Relaxed structures from a DFT study of interstitial H near the interface of amorphous HfO2 on amorphous InGaZn4O7

They can include metastable forms and reference structures, such as a clean host or a free molecule. Learned potentials proposed many of the starting structures, and made any amorphous part.

A periodic cell (Ga11HHf40In11O157Zn44, net moment 1 μB), relaxed in HSE06:
264
Lattice="11 0 0 0 11 0 0 0 26.5684" pbc="T T T"
O 4.411 8.624 0.08
O 10.953 7.122 0.546
O 2.96 6.489 0.621
In 1.475 2.535 0.834
O 6.797 8.98 0.875
O 9.726 9.507 0.883
Zn 0.162 10.808 1.041
Zn 7.347 7.108 1.095
O 6.176 5.546 1.301
Zn 5.893 1.804 1.413
Zn 2.868 8.397 1.351
O 1.312 4.498 1.452
O 1.874 9.988 1.455
In 7.997 10.525 1.548
O 5.161 10.988 1.488
Zn 4.415 6.011 1.919
O 10.865 1.607 2.006
Zn 3.322 0.085 2.163
Zn 10.174 7.926 2.184
O 7.812 1.447 2.264
Zn 5.566 9.189 2.446
O 2.627 1.891 2.461
O 5.379 3.241 2.58
O 8.883 4.126 2.687
Zn 6.905 4.367 2.697
Ga 9.296 2.366 2.756
O 8.429 7.25 2.78
O 4.272 7.84 2.778
Zn 1.484 5.198 3.204
O 3.466 5.474 3.611
O 7.061 9.968 3.553
Zn 0.981 1.889 3.702
In 3.728 3.232 3.738
O 0.109 6.5 3.662
O 10.289 9.162 3.928
O 3.974 10.562 4.002
In 9.022 5.706 4.122
Zn 5.769 0.215 4.388
O 1.724 3.569 4.424
Zn 8.217 8.676 4.421
O 9.947 1.874 4.49
Ga 3.726 7.154 4.462
O 7.065 4.872 4.62
O 2.225 8.328 4.599
Zn 10.168 10.938 4.729
Ga 0.428 7.931 4.776
O 4.989 2.078 5.041
O 1.306 0.387 5.068
Ga 2.724 10.043 5.187
Zn 6.343 3.361 5.502
O 8.242 7.189 5.67
O 5.059 7.419 5.67
Zn 0.988 4.666 5.928
O 9.988 4.943 5.855
Zn 9.541 3.044 6.089
Zn 6.494 6.141 6.07
O 8.901 10.422 6.104
H 0.892 9.531 6.369
O 6.028 10.863 6.367
O 2.251 6.006 6.459
O 0.022 7.846 6.57
Ga 1.173 1.356 6.664
O 7.753 2.423 6.743
Zn 4.65 1.28 6.768
Zn 5.369 8.998 6.766
Ga 7.689 0.514 6.943
O 0.427 2.988 6.933
O 5.351 4.525 6.905
O 3.396 9.612 6.879
In 9.41 6.532 7.327
O 2.831 1.165 7.437
Zn 10.159 9.565 7.367
Zn 3.678 5.249 7.513
O 0.082 0.319 7.729
Zn 1.877 7.492 7.699
O 7.619 5.515 8.016
In 6.57 3.652 8.433
O 6.338 8.335 8.372
O 5.242 2.011 8.498
Ga 2.676 10.442 8.465
Zn 0.645 3.896 8.725
O 10.678 5.586 8.736
O 7.702 0.253 8.75
O 9.393 8.397 8.75
O 1.464 9.06 8.816
O 3.496 6.876 8.915
O 2.607 4.123 8.951
Zn 3.318 2.33 9.219
Ga 0.253 0.927 9.462
Zn 4.631 8.347 9.485
Zn 5.746 0.526 9.613
In 6.728 6.451 9.633
O 4.195 10.241 9.611
O 2.046 0.732 9.843
O 10.708 2.597 9.832
In 7.704 9.335 9.805
O 5.36 4.88 10.051
In 10.941 8.947 10.296
Zn 8.261 1.346 10.435
O 7.37 3.112 10.406
O 10.124 10.873 10.398
In 3.319 5.483 10.486
Ga 10.273 5.926 10.47
O 8.427 6.117 10.886
O 6.06 7.981 10.876
O 4.077 2.074 11.047
O 0.522 7.131 11.061
O 6.909 10.975 11.092
Zn 5.577 3.327 11.375
O 8.934 8.861 11.488
In 3.33 10.971 11.539
Zn 8.423 4.264 11.635
O 10.42 4.561 11.72
Zn 10.765 2.632 11.786
O 1.597 9.793 11.931
O 2.296 4.594 12.099
O 3.713 6.896 12.099
Zn 2.055 7.943 12.17
Zn 9.415 10.615 12.246
O 9.08 1.598 12.297
Zn 2.752 2.663 12.408
Zn 8.301 7.386 12.554
Ga 5.162 7.945 12.591
O 4.712 9.734 12.59
Zn 6.37 10.782 12.942
O 1.023 1.828 12.976
Zn 0.552 5.447 13.086
O 5.145 4.008 13.173
O 6.545 7.027 13.431
O 3.723 0.936 13.459
O 8.177 4.098 13.56
Zn 3.483 5.108 13.634
Zn 1.044 10.859 13.694
O 6.539 1.616 13.781
O 1.387 7.119 13.782
Ga 8.267 2.271 13.865
O 9.552 6.657 13.887
O 10.202 9.971 13.88
Zn 6.489 5.083 13.981
Zn 10.743 8.121 14.341
O 7.172 9.592 14.284
O 2.955 3.195 14.409
O 10.925 4.261 14.641
Zn 4.072 10.262 14.613
Hf 4.806 2.236 14.681
O 4.516 8.205 14.726
O 2.182 9.724 14.894
Hf 1.133 2.687 14.984
O 9.302 1.527 15.186
Hf 9.278 5.257 15.354
O 3.1 5.758 15.446
Hf 2.576 7.714 15.424
Hf 8.742 10.328 15.379
Hf 6.511 7.846 15.531
O 0.973 0.856 15.599
O 7.269 5.894 15.617
O 4.769 0.692 16.02
O 5.102 3.77 16.039
O 8.474 8.346 16.112
O 8.192 3.761 16.234
O 0.646 7.944 16.162
O 7.534 0.464 16.546
O 10.25 9.995 16.621
O 1.823 3.31 16.806
Hf 1.308 10.276 16.867
O 5.389 6.573 17.013
O 5.875 9.105 17.007
Hf 3.381 4.624 17.122
O 9.821 6.028 17.132
Hf 8.727 2.068 17.227
O 2.902 8.768 17.19
Hf 6.595 4.714 17.375
Hf 10.098 8.037 17.467
Hf 5.847 0.072 17.666
O 1.94 0.698 18.077
O 10.245 3.507 18.055
Hf 4.477 7.927 18.183
O 10.151 1.031 18.291
O 7.241 2.863 18.331
O 2.979 6.222 18.311
Hf 0.904 2.301 18.508
O 4.882 4.261 18.494
O 0.326 9.395 18.644
O 7.681 5.811 18.742
O 8.749 8.666 18.914
O 7.497 0.292 19.004
O 4.733 9.878 18.964
O 5.086 1.483 19.204
O 2.32 3.796 19.199
Hf 9.552 5.091 19.184
O 0.309 6.863 19.332
Hf 9.36 10.604 19.566
O 5.637 7.422 19.827
Hf 4.182 3.221 20.081
Hf 1.853 5.675 20.07
Hf 7.205 1.981 20.315
Hf 7.663 7.678 20.283
O 8.65 3.628 20.373
Hf 1.067 8.76 20.367
O 0.629 1.992 20.511
O 2.76 7.564 20.61
O 2.397 10.299 20.573
Hf 4.353 10.965 20.553
O 10.946 4.669 20.719
O 8.984 1.119 20.84
O 8.991 6.396 20.916
O 10.877 10.333 21.048
O 5.893 3.409 21.097
O 3.329 1.658 21.175
O 3.562 4.979 21.182
O 8.353 9.51 21.28
O 6.158 0.512 21.42
Hf 10.013 2.73 21.562
Hf 4.694 7.384 21.661
Hf 1.578 0.708 21.833
O 4.722 9.438 21.884
O 6.718 7.974 22.145
O 10.956 7.981 22.062
O 1.403 5.94 22.303
Hf 10.227 5.888 22.446
O 5.737 5.884 22.634
O 7.847 2.531 22.651
Hf 6.611 10.029 22.694
Hf 9.894 9.861 22.846
O 10.841 1.154 22.936
O 1.731 3.253 22.954
Hf 6.539 4.07 22.954
O 1.615 9.725 23.011
Hf 2.949 4.676 23.127
O 10.3 3.942 23.184
O 3.563 7.292 23.347
O 8.277 5.492 23.415
Hf 1.533 7.707 23.459
O 8.289 10.885 23.543
O 4.62 3.486 23.617
O 2.357 0.994 23.776
O 8.84 8.273 23.783
Hf 7.121 7.077 24.085
O 5.735 0.601 24.221
Hf 0.541 2.469 24.48
O 10.961 6.724 24.476
O 6.072 8.896 24.475
Hf 7.759 1.509 24.627
O 10.778 9.676 24.744
Hf 4.061 1.888 24.84
O 2.457 5.688 24.838
O 7.183 3.579 24.944
Zn 9.142 4.141 24.877
Hf 1.841 10.437 24.998
O 9.543 2.107 25.088
O 5.605 6.122 25.239
O 2.147 8.414 25.274
Hf 3.918 7.164 25.437
O 2.401 2.913 25.579
Hf 9.852 8.101 25.641
O 3.672 0.029 25.733
O 10.994 4.111 25.727
O 8.198 6.994 25.899
O 0.821 0.895 26.039
Hf 5.573 10.195 26.028
Zn 5.918 4.403 26.242
O 7.296 0.39 26.289
O 5.113 2.609 26.358
Hf 1.091 5.653 26.382

A periodic cell (Ga11HHf40In11O157Zn44, charge -1), relaxed in HSE06:
264
Lattice="11 0 0 0 11 0 0 0 26.5684" pbc="T T T"
O 4.406 8.623 0.077
O 10.937 7.143 0.545
O 2.949 6.503 0.616
In 1.497 2.55 0.834
O 6.807 9.002 0.86
O 9.73 9.541 0.882
Zn 7.365 7.117 1.111
Zn 0.172 10.84 1.083
O 6.185 5.556 1.273
Zn 5.829 1.796 1.448
O 1.312 4.518 1.444
Zn 2.89 8.416 1.386
O 1.869 9.992 1.488
In 7.999 10.55 1.555
O 5.1 10.973 1.555
Zn 4.421 5.996 1.882
O 10.832 1.673 1.976
O 7.771 1.489 2.184
Zn 10.185 7.96 2.218
Zn 3.263 0.062 2.354
Zn 5.615 9.17 2.447
O 2.633 1.917 2.454
O 5.353 3.276 2.566
O 8.862 4.194 2.603
Ga 9.233 2.424 2.716
Zn 6.891 4.382 2.692
O 4.327 7.831 2.746
O 8.424 7.286 2.772
Zn 1.494 5.27 3.19
O 3.507 5.459 3.569
O 0.092 6.532 3.643
O 7.059 9.987 3.562
Zn 0.9 2.053 3.663
In 3.711 3.244 3.747
O 10.314 9.178 3.935
In 9.028 5.733 4.098
O 3.849 10.533 4.198
Zn 5.694 0.15 4.411
O 1.707 3.67 4.391
Ga 3.804 7.117 4.426
O 9.757 1.943 4.45
O 2.279 8.173 4.546
Zn 8.275 8.759 4.503
O 7.098 4.83 4.622
Zn 10.232 0.009 4.727
Ga 0.46 7.947 4.799
O 1.133 0.646 4.933
O 4.984 2.062 5.024
Ga 2.635 9.866 5.381
Zn 6.357 3.321 5.489
O 5.143 7.373 5.622
O 8.255 7.191 5.661
O 9.988 4.946 5.835
Zn 0.98 4.684 5.943
Zn 9.528 3.06 6.068
Zn 6.545 6.095 6.078
H 1.224 9.767 6.131
O 8.932 10.382 6.068
O 6.052 10.837 6.376
O 2.275 5.971 6.498
Ga 1.145 1.333 6.619
O 0.032 7.794 6.575
Zn 4.647 1.248 6.747
Zn 5.447 8.937 6.747
O 7.746 2.401 6.772
Ga 7.73 0.481 6.92
O 0.437 2.99 6.938
O 5.358 4.478 6.906
O 3.513 9.354 7.032
O 2.822 1.007 7.35
In 9.444 6.527 7.309
Zn 10.293 9.524 7.309
Zn 3.69 5.206 7.525
Zn 1.97 7.554 7.625
O 0.037 0.332 7.717
O 7.628 5.488 7.996
In 6.585 3.607 8.416
O 6.394 8.297 8.374
O 5.213 1.978 8.497
Ga 2.714 10.389 8.458
O 7.713 0.234 8.737
Zn 0.648 3.873 8.717
O 9.423 8.399 8.739
O 10.649 5.538 8.752
O 1.453 9.062 8.815
O 3.526 6.849 8.934
O 2.617 4.081 8.97
Zn 3.324 2.292 9.233
Ga 0.271 0.907 9.44
Zn 4.654 8.339 9.434
Zn 5.776 0.49 9.584
In 6.737 6.421 9.613
O 4.218 10.228 9.648
O 2.073 0.731 9.817
O 10.716 2.572 9.841
In 7.74 9.316 9.78
O 5.372 4.854 10.061
In 10.934 8.921 10.268
Zn 8.293 1.322 10.419
O 7.379 3.082 10.399
O 10.152 10.864 10.414
In 3.329 5.463 10.486
Ga 10.274 5.904 10.475
O 8.424 6.098 10.892
O 6.067 7.954 10.86
O 4.08 2.065 11.076
O 0.513 7.119 11.08
O 6.935 10.955 11.084
Zn 5.587 3.309 11.374
O 8.94 8.846 11.489
In 3.352 10.964 11.54
Zn 8.425 4.24 11.627
O 10.419 4.545 11.735
Zn 10.772 2.613 11.782
O 1.625 9.792 11.949
O 2.293 4.591 12.104
O 3.716 6.871 12.132
Zn 2.058 7.935 12.169
Zn 9.425 10.599 12.242
O 9.084 1.586 12.303
Zn 2.751 2.663 12.41
Zn 8.298 7.369 12.542
Ga 5.178 7.933 12.545
O 4.726 9.716 12.606
Zn 6.384 10.77 12.93
O 1.027 1.823 12.986
Zn 0.56 5.444 13.082
O 5.15 4 13.177
O 6.537 7.032 13.437
O 3.727 0.919 13.479
O 8.176 4.093 13.56
Zn 3.494 5.12 13.626
Zn 1.058 10.851 13.689
O 6.54 1.605 13.781
O 1.385 7.122 13.789
Ga 8.267 2.264 13.86
O 9.542 6.659 13.894
O 10.205 9.971 13.887
Zn 6.49 5.084 13.978
Zn 10.74 8.119 14.34
O 7.17 9.594 14.295
O 2.958 3.193 14.409
O 10.928 4.264 14.649
Zn 4.08 10.251 14.619
Hf 4.807 2.231 14.68
O 4.509 8.214 14.777
O 2.179 9.728 14.912
Hf 1.135 2.687 14.983
O 9.296 1.53 15.191
Hf 9.275 5.256 15.352
O 3.099 5.758 15.446
Hf 2.572 7.716 15.433
Hf 8.742 10.33 15.381
Hf 6.504 7.851 15.533
O 0.967 0.861 15.609
O 7.263 5.896 15.616
O 4.772 0.697 16.033
O 5.098 3.769 16.045
O 8.471 8.35 16.118
O 8.186 3.765 16.238
O 0.639 7.949 16.169
O 7.535 0.463 16.556
O 10.245 10 16.631
O 1.824 3.311 16.808
Hf 1.302 10.278 16.871
O 5.386 6.571 17.023
O 5.881 9.105 17.025
Hf 3.38 4.626 17.12
O 9.815 6.03 17.13
Hf 8.722 2.073 17.229
O 2.891 8.768 17.207
Hf 6.59 4.718 17.376
Hf 10.09 8.04 17.471
Hf 5.845 0.074 17.673
O 1.934 0.7 18.084
O 10.24 3.514 18.057
Hf 4.474 7.932 18.186
O 10.145 1.037 18.295
O 7.235 2.864 18.334
O 2.971 6.221 18.312
Hf 0.898 2.305 18.508
O 4.876 4.266 18.499
O 7.677 5.811 18.741
O 0.316 9.398 18.652
O 8.741 8.671 18.918
O 7.49 0.297 19.014
O 4.722 9.884 18.968
O 5.077 1.49 19.208
O 2.311 3.799 19.202
Hf 9.547 5.101 19.184
O 0.295 6.862 19.329
Hf 9.353 10.609 19.571
O 5.632 7.434 19.832
Hf 4.173 3.228 20.085
Hf 1.843 5.678 20.071
Hf 7.199 1.991 20.323
Hf 7.656 7.694 20.296
O 8.645 3.636 20.372
Hf 1.061 8.768 20.374
O 0.622 1.998 20.511
O 2.752 7.568 20.607
O 2.387 10.307 20.575
Hf 4.343 10.974 20.554
O 10.939 4.675 20.721
O 8.979 1.128 20.843
O 8.979 6.405 20.921
O 5.883 3.42 21.098
O 10.87 10.343 21.052
O 3.319 1.665 21.178
O 3.543 4.978 21.188
O 8.347 9.519 21.28
O 6.148 0.521 21.42
Hf 10.009 2.742 21.563
Hf 4.683 7.398 21.666
Hf 1.568 0.716 21.839
O 4.708 9.452 21.889
O 10.945 7.991 22.061
O 6.705 7.995 22.154
O 1.389 5.949 22.305
Hf 10.213 5.9 22.455
O 7.83 2.545 22.646
O 5.732 5.896 22.616
Hf 6.591 10.049 22.711
O 10.83 1.163 22.938
O 1.707 3.255 22.947
Hf 9.881 9.874 22.851
Hf 6.526 4.084 22.956
O 1.609 9.731 23.011
Hf 2.925 4.676 23.133
O 10.281 3.955 23.184
O 3.55 7.302 23.346
O 8.264 5.508 23.421
Hf 1.518 7.715 23.466
O 8.279 10.905 23.539
O 4.607 3.497 23.614
O 2.348 1 23.775
O 8.824 8.297 23.789
Hf 7.109 7.095 24.093
O 5.724 0.611 24.205
Hf 0.528 2.475 24.489
O 10.938 6.743 24.472
O 6.055 8.913 24.484
Hf 7.742 1.518 24.637
O 10.771 9.689 24.74
Hf 4.056 1.891 24.836
O 2.433 5.703 24.832
O 7.175 3.589 24.941
Zn 9.132 4.152 24.884
Hf 1.833 10.446 25.003
O 9.53 2.115 25.089
O 5.589 6.122 25.222
O 2.136 8.425 25.276
Hf 3.904 7.17 25.438
O 2.396 2.928 25.564
O 3.666 0.034 25.726
O 10.984 4.127 25.716
Hf 9.838 8.128 25.658
O 8.187 7.011 25.896
O 0.821 0.906 26.041
Hf 5.556 10.2 26.052
Zn 5.918 4.4 26.247
O 7.277 0.383 26.276
O 5.11 2.599 26.352
Hf 1.075 5.672 26.39

A periodic cell (Ga11HHf40In11O157Zn44, charge -1), relaxed in HSE06:
264
Lattice="11 0 0 0 11 0 0 0 26.5684" pbc="T T T"
O 4.371 8.601 0.103
O 10.926 7.103 0.533
O 2.934 6.463 0.632
In 1.459 2.514 0.838
O 9.697 9.484 0.846
O 6.732 8.941 0.938
Zn 7.316 7.073 1.103
Zn 0.143 10.772 1.064
O 6.149 5.502 1.297
Zn 5.907 1.774 1.43
O 1.269 4.477 1.438
Zn 2.862 8.366 1.439
O 1.873 9.975 1.443
O 5.16 10.973 1.484
In 7.971 10.451 1.603
O 10.878 1.568 2.024
Zn 4.419 6.022 1.963
Zn 3.324 0.077 2.158
Zn 10.129 7.876 2.193
O 7.827 1.381 2.295
O 2.66 1.893 2.421
O 5.428 3.186 2.622
Zn 5.504 9.154 2.572
O 8.904 4.043 2.75
Zn 6.936 4.349 2.691
O 8.411 7.134 2.724
Ga 9.309 2.283 2.821
O 4.202 7.786 2.856
Zn 1.467 5.211 3.174
O 3.471 5.415 3.594
O 7.034 9.943 3.597
Zn 1.004 1.888 3.699
In 3.727 3.223 3.726
O 0.129 6.529 3.678
O 10.177 9.115 3.841
O 4.058 10.474 3.953
In 9.042 5.705 4.119
Zn 5.783 0.252 4.404
O 1.704 3.597 4.376
O 10.003 1.769 4.543
O 7.071 4.876 4.608
Ga 3.593 7.043 4.609
O 2.193 8.374 4.61
Zn 8.226 8.796 4.615
Ga 0.383 8.019 4.8
Zn 10.273 10.839 4.878
O 1.692 0.639 5.066
O 4.99 2.087 5.062
Ga 2.762 10.071 5.16
Zn 6.368 3.364 5.488
O 8.252 7.177 5.68
O 5.045 7.422 5.68
O 10.014 4.919 5.84
H 0.424 9.874 5.811
Zn 1.036 4.749 5.866
Zn 6.498 6.167 6.012
Zn 9.616 3.02 6.085
O 8.819 10.319 6.116
O 2.461 6.074 6.238
O 6.004 10.879 6.396
O 0.106 7.65 6.591
Ga 1.274 1.431 6.668
O 7.792 2.412 6.727
Zn 5.354 9.008 6.745
Zn 4.678 1.325 6.803
Ga 7.698 0.498 6.939
O 0.535 3.074 6.923
O 5.404 4.544 6.908
O 3.352 9.592 6.884
In 9.451 6.52 7.32
Zn 10.398 9.546 7.283
O 2.894 1.204 7.541
Zn 3.734 5.296 7.501
Zn 1.958 7.611 7.539
O 0.096 0.448 7.702
O 7.677 5.508 8.062
In 6.635 3.662 8.416
O 6.355 8.355 8.36
O 5.285 2.055 8.531
Ga 2.678 10.483 8.478
Zn 0.665 3.917 8.722
O 9.442 8.454 8.702
O 1.407 9.141 8.739
O 7.698 0.293 8.755
O 10.672 5.571 8.769
O 2.637 4.178 8.924
O 3.467 6.927 8.862
Zn 3.339 2.375 9.233
Ga 0.254 0.963 9.453
Zn 4.646 8.367 9.453
Zn 5.752 0.535 9.614
In 6.749 6.469 9.629
O 4.193 10.257 9.619
In 7.752 9.366 9.74
O 10.724 2.635 9.848
O 2.035 0.751 9.891
O 5.351 4.928 10.057
In 10.932 8.964 10.25
Zn 8.254 1.365 10.445
O 7.376 3.141 10.425
O 10.122 10.902 10.388
In 3.31 5.535 10.463
Ga 10.28 5.938 10.489
O 8.433 6.14 10.91
O 6.05 7.993 10.858
O 4.071 2.108 11.061
O 0.522 7.165 11.057
O 6.916 10.981 11.091
Zn 5.567 3.372 11.356
O 8.928 8.877 11.464
In 3.321 10.991 11.543
Zn 8.425 4.287 11.648
Zn 10.761 2.648 11.79
O 10.42 4.583 11.752
O 1.592 9.814 11.949
O 2.298 4.623 12.09
O 3.696 6.927 12.086
Zn 2.034 7.965 12.176
Zn 9.42 10.621 12.229
O 9.079 1.61 12.305
Zn 2.737 2.688 12.401
Zn 8.293 7.415 12.548
Ga 5.162 7.96 12.553
O 4.705 9.745 12.598
Zn 6.37 10.788 12.933
O 1.015 1.849 12.988
Zn 0.569 5.451 13.099
O 5.142 4.022 13.176
O 6.528 7.048 13.427
O 3.712 0.944 13.467
O 8.173 4.11 13.573
Zn 3.483 5.118 13.633
Zn 1.036 10.869 13.695
O 6.532 1.621 13.789
O 1.376 7.131 13.789
Ga 8.258 2.279 13.865
O 9.525 6.681 13.902
O 10.186 9.982 13.879
Zn 6.482 5.103 13.976
Zn 10.732 8.133 14.344
O 7.156 9.601 14.289
O 2.945 3.209 14.405
Zn 4.064 10.268 14.613
Hf 4.797 2.243 14.68
O 10.921 4.278 14.656
O 4.499 8.219 14.75
O 2.169 9.734 14.906
Hf 1.126 2.697 14.99
O 9.286 1.538 15.193
Hf 9.262 5.269 15.352
O 3.088 5.765 15.448
Hf 2.565 7.723 15.432
Hf 8.728 10.338 15.379
Hf 6.492 7.857 15.53
O 0.959 0.865 15.603
O 7.25 5.905 15.617
O 4.761 0.701 16.025
O 5.086 3.774 16.044
O 8.455 8.36 16.118
O 8.178 3.774 16.244
O 0.631 7.954 16.167
O 7.524 0.468 16.557
O 10.235 10.003 16.622
O 1.819 3.314 16.812
Hf 1.29 10.28 16.87
O 5.37 6.572 17.021
O 5.862 9.108 17.017
Hf 3.371 4.633 17.128
O 9.803 6.036 17.134
Hf 8.714 2.077 17.231
O 2.884 8.77 17.203
Hf 6.58 4.716 17.378
Hf 10.078 8.043 17.468
Hf 5.833 0.075 17.673
O 1.922 0.701 18.08
O 10.234 3.512 18.054
Hf 4.463 7.927 18.191
O 10.131 1.035 18.299
O 7.221 2.855 18.332
O 2.965 6.224 18.322
Hf 0.887 2.304 18.517
O 4.867 4.259 18.501
O 0.303 9.397 18.648
O 7.663 5.803 18.745
O 8.731 8.66 18.919
O 7.475 0.282 19.016
O 4.716 9.879 18.969
O 5.069 1.48 19.211
O 2.302 3.795 19.21
Hf 9.535 5.094 19.191
O 0.293 6.861 19.336
Hf 9.342 10.599 19.573
O 5.62 7.425 19.835
Hf 4.166 3.218 20.089
Hf 1.829 5.668 20.088
Hf 7.187 1.975 20.327
Hf 7.645 7.685 20.302
O 8.637 3.619 20.368
Hf 1.049 8.756 20.372
O 0.612 1.985 20.515
O 2.737 7.558 20.627
O 2.377 10.298 20.569
Hf 4.335 10.96 20.561
O 10.929 4.665 20.718
O 8.966 1.111 20.846
O 8.968 6.393 20.926
O 5.875 3.403 21.104
O 10.859 10.327 21.054
O 3.312 1.653 21.18
O 3.544 4.972 21.191
O 8.336 9.503 21.281
O 6.137 0.507 21.43
Hf 9.995 2.725 21.568
Hf 4.674 7.375 21.674
Hf 1.561 0.7 21.844
O 4.694 9.436 21.895
O 10.942 7.974 22.057
O 6.691 7.979 22.158
O 1.384 5.925 22.306
Hf 10.202 5.886 22.467
O 7.83 2.526 22.649
O 5.729 5.872 22.626
Hf 6.573 10.032 22.726
Hf 9.868 9.847 22.849
O 10.823 1.147 22.936
O 1.709 3.235 22.953
Hf 6.524 4.056 22.968
O 1.615 9.713 23.009
Hf 2.928 4.657 23.138
O 10.28 3.938 23.182
O 8.255 5.478 23.429
O 3.549 7.271 23.357
Hf 1.519 7.698 23.457
O 8.269 10.878 23.548
O 4.602 3.471 23.625
O 2.34 0.978 23.783
O 8.82 8.26 23.775
Hf 7.093 7.07 24.094
O 5.725 0.583 24.224
Hf 0.526 2.448 24.489
O 10.936 6.714 24.459
O 6.054 8.883 24.497
Hf 7.736 1.482 24.662
O 10.766 9.658 24.73
O 2.433 5.667 24.839
Hf 4.049 1.867 24.853
Zn 9.125 4.119 24.879
O 7.167 3.557 24.954
Hf 1.828 10.418 25.01
O 9.526 2.089 25.088
O 5.577 6.101 25.235
O 2.123 8.393 25.272
Hf 3.886 7.143 25.464
O 2.389 2.894 25.579
O 3.66 0.008 25.735
O 10.976 4.095 25.713
Hf 9.827 8.097 25.651
O 8.165 6.999 25.895
O 0.801 0.875 26.04
Hf 5.553 10.163 26.082
Zn 5.89 4.381 26.25
O 7.297 0.346 26.307
O 5.11 2.576 26.365
Hf 1.07 5.639 26.385
